Relaxed crystal structures

Mg14CdMnO16 (P4/mmm), relaxed in r2SCAN+U:
{"group": "P4/mmm", "cell": {"a": 8.531, "c": 4.273}, "sites": [["Mg", "2e", 0, 0.5, 0.5], ["Mg", "4k", 0.2514, 0.2514, 0.5], ["Mg", "4l", 0.2551, 0, 0], ["Mg", "4n", 0.2483, 0.5, 0], ["Cd", "1b", 0, 0, 0.5], ["Mn", "1d", 0.5, 0.5, 0.5], ["O", "1a", 0, 0, 0], ["O", "1c", 0.5, 0.5, 0], ["O", "2f", 0, 0.5, 0], ["O", "4j", 0.2498, 0.2498, 0], ["O", "4m", 0.2642, 0, 0.5], ["O", "4o", 0.2448, 0.5, 0.5]]}

MgMn2O4 (Pbcm), relaxed in r2SCAN+U:
{"group": "Pbcm", "cell": {"a": 2.968, "b": 9.755, "c": 9.482}, "sites": [["Mg", "4d", 0.6803, 0.355, 0.25], ["Mn", "8e", 0.2029, 0.1161, 0.0701], ["O", "4c", 0.6306, 0.25, 0], ["O", "4d", 0.1841, 0.2064, 0.25], ["O", "8e", 0.2028, 0.4675, 0.1144]]}

MnO2 (Pa-3), relaxed in r2SCAN+U:
{"group": "Pa-3", "cell": {"a": 4.688}, "sites": [["Mn", "4a", 0, 0, 0], ["O", "8c", 0.3421, 0.3421, 0.3421]]}

MgMnO3 (Pnma), relaxed in r2SCAN+U:
{"group": "Pbnm", "cell": {"a": 4.923, "b": 5.142, "c": 7.192}, "sites": [["Mg", "4c", 0.9816, 0.0652, 0.25], ["Mn", "4b", 0.5, 0, 0], ["O", "4c", 0.1254, 0.447, 0.25], ["O", "8d", 0.6882, 0.3059, 0.0648]]}

MgMnO3 (Cmcm), relaxed in r2SCAN+U:
{"group": "Cmcm", "cell": {"a": 2.814, "b": 9.242, "c": 6.936}, "sites": [["Mg", "4c", 0, 0.2588, 0.25], ["Mn", "4a", 0, 0, 0], ["O", "4c", 0, 0.9157, 0.25], ["O", "8f", 0, 0.6319, 0.4398]]}

CdMn7O12 (Im-3), relaxed in r2SCAN+U:
{"group": "Im-3", "cell": {"a": 7.386}, "sites": [["Cd", "2a", 0, 0, 0], ["Mn", "6b", 0, 0.5, 0.5], ["Mn", "8c", 0.25, 0.25, 0.25], ["O", "24g", 0, 0.1786, 0.3097]]}
